Relaxed structures: amorphous Fe51Co21B19Zr9

A learned potential made each cell by melting and quenching, and DFT then relaxed it at 0 K.

A cell of the glass, with its volume free (19 B, 21 Co, 51 Fe and 9 Zr atoms), relaxed in r2SCAN:
100
Lattice="10.4301 0 0 0 10.4301 0 0 0 10.4301" pbc="T T T"
Fe 10.141 5.368 0.023
Zr 7.141 5.692 0.004
Co 2.469 4.679 0.12
Fe 5.16 7.557 0.133
Co 9.417 7.602 0.237
Zr 5.913 0.051 0.308
Fe 2.375 1.032 0.295
Fe 8.797 9.903 0.53
Fe 2.185 7.079 0.581
Co 8.791 3.496 0.682
Fe 3.591 9.295 0.652
B 4.096 5.944 0.794
Fe 10.136 1.446 1.09
Fe 4.809 4.122 1.096
Co 7.163 8.205 1.389
Zr 0.969 9.4 1.398
Co 7.699 1.482 1.464
Fe 0.872 3.545 1.657
B 1.591 1.439 2.037
Fe 5.33 1.938 2.031
Fe 0.455 6.282 2
B 3.713 7.256 2.024
B 9.602 4.681 2.229
Fe 8.384 6.337 2.258
B 7.658 10.015 2.283
Co 6.785 3.743 2.444
Fe 2.809 5.243 2.385
Fe 5.695 6.244 2.437
Fe 3.09 2.843 2.489
Fe 3.365 0.357 2.657
Co 9.389 8.442 2.662
Co 5.093 8.635 2.71
B 3.047 8.779 2.735
Fe 9.002 2.855 2.922
B 4.676 4.306 3.158
Fe 9.447 0.286 3.35
Fe 1.853 7.345 3.466
Fe 0.726 1.991 3.685
Fe 7.234 1.099 3.852
Fe 0.595 4.422 3.9
Fe 7.391 8.712 3.895
B 7.114 6.437 3.952
Co 1.248 9.677 4.036
Co 3.991 6.268 4.089
Co 8.425 4.884 4.157
Fe 5.223 2.498 4.292
Fe 10.039 6.893 4.377
Co 5.131 10.322 4.389
B 7.378 3.188 4.456
Co 3.237 3.966 4.641
Fe 5.959 4.835 4.724
Fe 3.391 8.695 4.998
Fe 5.649 7.44 5.096
B 0.183 0.591 5.182
Zr 2.741 1.263 5.18
Fe 9.381 2.657 5.223
B 1.199 8.16 5.333
Co 9.469 9.062 5.273
Fe 7.942 6.831 5.79
Zr 1.991 5.907 5.864
B 5.131 1.242 6.035
Fe 9.734 5.072 6.046
Co 6.927 2.116 6.139
Fe 8.739 0.647 6.17
Fe 1.235 3.337 6.332
Fe 4.499 3.225 6.485
Zr 6.611 9.643 6.559
Co 4.468 5.865 6.687
Fe 1.199 9.75 6.731
B 4.696 8.043 6.84
Fe 10.318 7.45 6.875
Fe 3.913 10.267 7.007
Fe 0.229 1.347 7.227
Zr 6.96 4.437 7.35
Co 2.731 8.064 7.284
Fe 9.278 3.297 7.442
B 8.215 7.966 7.405
Fe 6.353 7.074 7.875
Fe 2.504 1.52 8.018
Fe 2.901 4.001 8.027
Co 9.342 9.452 8.018
Fe 0.518 5.163 8.131
Fe 5.403 1.507 8.164
Fe 8.862 6.314 8.409
B 4.35 7.063 8.386
B 5.041 3.446 8.56
Co 2.471 6.194 8.683
Fe 4.868 9.096 8.72
Zr 8.218 1.419 8.955
Co 2.37 9.704 9.023
Fe 0.767 7.851 9.093
B 8.765 4.181 9.196
B 3.929 0.516 9.259
Co 4.741 5.238 9.281
Fe 0.338 0.156 9.384
Zr 0.694 2.909 9.449
B 3.208 7.965 9.4
Fe 7.46 8.534 9.369
Fe 3.853 2.618 9.958
Fe 6.441 3.001 10.184

A cell of the glass, with its volume free (19 B, 21 Co, 51 Fe and 9 Zr atoms), relaxed in r2SCAN:
100
Lattice="10.4501 0 0 0 10.4501 0 0 0 10.4501" pbc="T T T"
Co 10.43 9.625 0.035
Fe 9.22 1.21 0.147
Fe 4.609 9.184 0.092
Fe 6.812 5.038 0.41
Co 8.979 5.71 0.766
Fe 0.997 6.091 0.766
Co 1.388 1.217 0.99
Fe 8.396 3.289 0.955
Co 3.203 6.678 1.344
Co 6.963 1.257 1.355
B 4.925 5.521 1.5
Zr 4.084 0.882 1.608
Fe 1.916 8.836 1.559
B 10.251 2.223 1.674
Fe 9.857 8.038 1.728
B 8.496 10.267 1.68
Zr 2.726 3.8 1.795
Co 10.407 4.103 2.146
Fe 10.398 0.135 2.339
Fe 6.416 9.572 2.263
B 10.117 6.018 2.514
Zr 7.059 6.919 2.542
Fe 4.218 8.497 2.453
Zr 5.963 3.525 2.573
B 1.025 7.237 2.766
Co 8.259 4.79 3.136
B 6.061 1.017 3.173
Co 1.08 2.305 3.294
Fe 2.302 0.118 3.357
Zr 8.556 1.775 3.422
Fe 4.201 5.795 3.369
Fe 8.561 9.091 3.4
Co 1.674 5.519 3.51
Co 3.975 2.069 3.731
Fe 0.577 8.993 3.921
Fe 2.575 7.796 4.236
Fe 4.538 10.236 4.168
B 0.57 0.653 4.347
Fe 9.797 6.985 4.28
Fe 5.151 7.783 4.571
B 7.425 3.668 4.719
Fe 6.198 5.522 4.791
Co 6.916 9.916 4.77
Zr 10.037 4.214 4.876
B 8.193 5.791 4.903
Fe 6.295 1.696 5.008
Zr 2.456 3.213 5.323
Fe 5.054 3.577 5.266
Fe 7.741 7.658 5.555
Fe 3.814 5.737 5.681
Co 0.261 1.945 5.787
Fe 2.153 10.114 5.771
Fe 1.509 5.902 5.956
Zr 9.388 10.229 5.994
Fe 0.594 8.08 6.192
Co 4.183 1.29 6.261
Fe 8.27 2.389 6.332
Fe 5.153 9.43 6.319
B 6.907 0.546 6.612
Fe 7.517 4.703 6.681
B 5.317 4.796 6.813
Fe 5.832 6.83 6.804
Fe 3.142 7.885 6.797
Fe 9.464 6.197 6.926
B 9.34 3.917 7.325
Co 7.211 9.039 7.346
Fe 6.034 2.562 7.419
Co 0.975 4.091 7.448
Fe 2 1.457 7.575
Fe 3.736 3.645 7.762
Co 9.389 8.635 8.005
Fe 3.562 9.971 8.047
Co 3.91 6.006 8.113
Co 8.125 0.824 8.191
B 4.158 1.689 8.244
Fe 10.135 2.182 8.166
Fe 1.223 9.376 8.155
Fe 1.185 6.786 8.302
Fe 5.785 0.299 8.403
Fe 5.279 8.211 8.496
Fe 6 4.83 8.678
Fe 7.609 6.683 8.655
B 9.844 0.082 8.757
Fe 7.993 3.302 8.998
Fe 9.859 4.955 9.079
Fe 2.177 4.817 9.444
B 0.788 0.957 9.492
Co 3.007 7.749 9.531
B 4.222 0.736 9.7
Fe 2.72 2.321 9.731
B 7.175 1.393 9.818
Fe 9.745 7.287 9.755
Fe 5.447 2.604 9.923
Co 2.421 10.171 10.04
B 1.173 8.101 10.119
Zr 7.607 9.207 10.122
Fe 0.426 3.211 10.332
Co 4.328 4.598 10.292
B 5.794 0.482 10.447
Fe 5.377 6.871 10.441

A cell of the glass, with its volume free (19 B, 21 Co, 51 Fe and 9 Zr atoms), relaxed in r2SCAN:
100
Lattice="10.419 0 0 0 10.419 0 0 0 10.419" pbc="T T T"
Fe 4.82 3.038 0.077
Co 6.061 0.907 0.362
B 9.936 2.529 0.363
B 6.496 7.461 0.433
Co 5.167 8.964 0.386
Co 3.699 0.61 0.79
Fe 2.297 2.659 0.897
Fe 9.87 5.469 0.898
Fe 0.659 0.766 1.036
Fe 2.037 6.579 0.953
Co 4.729 6.584 1.049
Zr 7.66 3.428 1.273
Fe 7.531 9.111 1.274
B 5.493 4.627 1.441
B 1.64 4.617 1.513
B 9.333 1.661 1.748
Fe 7.545 6.162 1.658
B 9.206 10.335 1.689
Co 3.379 8.624 1.786
Zr 0.25 8.301 1.919
B 2.076 10.119 2.019
Fe 0.22 3.254 2.121
Fe 5.188 2.468 2.346
Fe 3.689 4.573 2.346
Fe 5.176 10.313 2.467
Fe 7.51 0.953 2.572
Fe 5.841 7.849 2.732
Fe 2.913 1.466 2.935
Co 0.859 5.925 2.988
B 8.914 2.431 3.243
Co 3.249 6.852 3.23
Fe 9.151 4.581 3.442
Fe 6.06 5.299 3.411
Fe 8.449 9.152 3.418
Co 8.878 6.83 3.53
Zr 0.17 0.551 3.675
B 4.312 8.913 3.94
Co 2.343 9.35 3.898
B 6.115 1.458 4.068
Zr 1.871 3.865 4.144
Fe 7.206 3.216 4.173
B 4.068 5.271 4.321
Fe 6.358 9.706 4.366
Fe 4.542 3.179 4.453
Fe 0.253 8.126 4.573
Fe 4.387 0.646 4.751
Co 9.918 2.848 4.933
Fe 7.119 7.348 5.001
Fe 8.108 1.071 5.051
Fe 4.767 7.189 5.067
Fe 2.202 1.148 5.376
Co 0.149 5.563 5.515
Fe 2.187 7.057 5.469
Fe 8.058 5.181 5.608
B 9.131 7.042 5.634
Fe 8.73 9.203 5.719
Fe 5.581 4.969 5.848
B 1.474 9.422 5.774
Fe 3.536 9.231 6.061
Co 3.208 4.981 6.181
Fe 10.399 0.335 6.422
Zr 6.099 2.3 6.579
Co 3.519 2.732 6.594
B 4.195 0.66 6.795
Fe 8.614 3.153 6.813
B 6.108 6.833 6.774
Co 0.134 7.694 6.922
Zr 6.249 9.489 6.944
Zr 0.869 3.251 7.015
Fe 4.092 7.251 7.341
Fe 8.005 7.341 7.41
Fe 2.388 0.704 7.662
Co 8.299 0.96 7.659
Fe 1.9 8.778 7.846
Fe 7.17 5.066 7.914
Fe 9.582 5.54 8.093
Fe 9.26 9.214 8.127
Fe 4.735 4.322 8.164
Zr 1.962 5.886 8.169
Co 4.639 1.519 8.628
B 6.623 0.884 8.774
Fe 4.18 9.668 8.798
Fe 2.757 2.974 8.908
Fe 5.859 7.391 8.877
Zr 0.282 1.042 8.975
Fe 6.849 2.917 9.124
Co 9.13 3.364 9.138
B 4.378 6.044 9.237
Fe 7.134 9.368 9.398
Fe 0.369 7.527 9.541
B 2.698 1.032 9.622
Co 3.287 7.636 9.699
B 8.2 5.026 9.837
Fe 0.842 4.114 9.942
Fe 8.306 7.106 9.857
Co 6.16 5.259 10.085
Fe 8.361 1.011 10.293
Fe 1.994 9.443 10.306
Co 9.621 9.353 10.326
Co 3.286 4.837 10.371

A cell of the glass, with its volume free (19 B, 21 Co, 51 Fe and 9 Zr atoms), relaxed in r2SCAN:
100
Lattice="10.4352 0 0 0 10.4352 0 0 0 10.4352" pbc="T T T"
Co 4.882 5.23 0.24
Fe 1.699 10.017 0.159
Fe 4.165 9.601 0.323
B 8.442 5.521 0.365
B 3.3 6.477 0.429
B 8.172 8.623 0.439
B 3.42 1.145 0.62
Zr 1.153 2.154 0.835
Co 2.118 4.873 0.787
Fe 10.293 8.539 0.868
Fe 7.196 2.258 1.107
Co 9.196 3.9 1.226
B 5.397 3.445 1.287
Fe 0.072 6.103 1.263
B 10.353 0.046 1.42
Co 4.627 7.452 1.403
Fe 9.217 1.641 1.779
Fe 6.914 4.913 1.822
Fe 8.223 7.1 1.837
B 0.562 4.187 1.923
Fe 2.261 7.669 1.924
Co 6.332 8.768 2.021
Co 3.621 2.64 2.055
B 1.146 9.5 2.151
Fe 8.396 9.813 2.25
Co 2.806 0.17 2.268
Zr 5.417 0.826 2.313
B 6.167 6.742 2.499
B 4.074 9.06 2.537
B 8.044 3.321 2.802
B 2.016 3.57 2.805
Zr 4.083 5.185 2.833
Fe 9.086 5.35 3.209
Fe 1.322 5.517 3.192
Co 6.029 3.199 3.34
Fe 0.126 0.316 3.516
Zr 10.239 7.848 3.528
Fe 7.998 1.319 3.738
Zr 10.305 3.128 3.968
Fe 4.753 7.726 4.05
Fe 7.409 7.919 3.988
Fe 2.068 9.171 3.983
Co 2.051 1.565 4.058
Fe 6.733 5.566 4.161
Fe 6.364 9.968 4.5
Co 4.057 10.265 4.569
B 6.07 1.645 4.732
Fe 4.041 2.479 4.692
Fe 2.361 6.776 4.732
Co 8.857 9.672 4.884
Fe 7.755 3.291 5.018
Fe 2.258 4.181 4.999
B 8.746 5.104 5.189
Fe 0.222 5.798 5.312
B 3.053 8.453 5.551
B 6.362 7.113 5.672
Fe 10.038 1.209 5.802
Fe 0.73 8.285 6.011
Fe 8.626 7.08 6.114
Co 7.636 1.126 6.159
Fe 5.701 3.188 6.232
Zr 4.335 5.664 6.203
Fe 4.817 8.54 6.433
Co 1.526 2.528 6.503
Fe 7.146 5.133 6.504
Zr 2.312 0.072 6.566
Fe 5.241 0.799 6.584
Fe 7.099 9.028 6.553
Zr 9.722 3.847 7.131
Fe 1.664 5.334 7.153
Fe 9.439 9.821 7.217
Fe 3.58 3.189 7.502
Fe 2.566 7.686 7.516
B 8.915 1.4 7.834
Co 10.323 6.846 7.766
Fe 6.285 6.903 7.752
Fe 7.318 2.887 7.902
Fe 7.184 0.291 8.331
Fe 0.457 1.281 8.411
Co 5.463 4.659 8.385
Fe 4.629 9.835 8.403
Fe 8.185 5.587 8.598
Fe 8.178 8.394 8.642
Fe 0.634 8.945 8.724
Co 1.571 3.398 8.838
B 6.142 8.645 8.814
Fe 2.835 1.05 8.997
Fe 3.126 5.394 8.962
B 2.762 9.156 9.025
Co 4.325 7.453 9.22
Zr 5.45 1.803 9.529
Fe 9.08 2.632 9.612
Co 0.002 4.911 9.583
Co 1.579 7.092 9.883
Fe 9.187 0.092 10.037
Co 9.354 7.096 9.967
Fe 7.007 4.105 10.079
Fe 3.556 3.254 10.232
Fe 6.675 6.939 10.312
Co 6.651 9.851 10.41
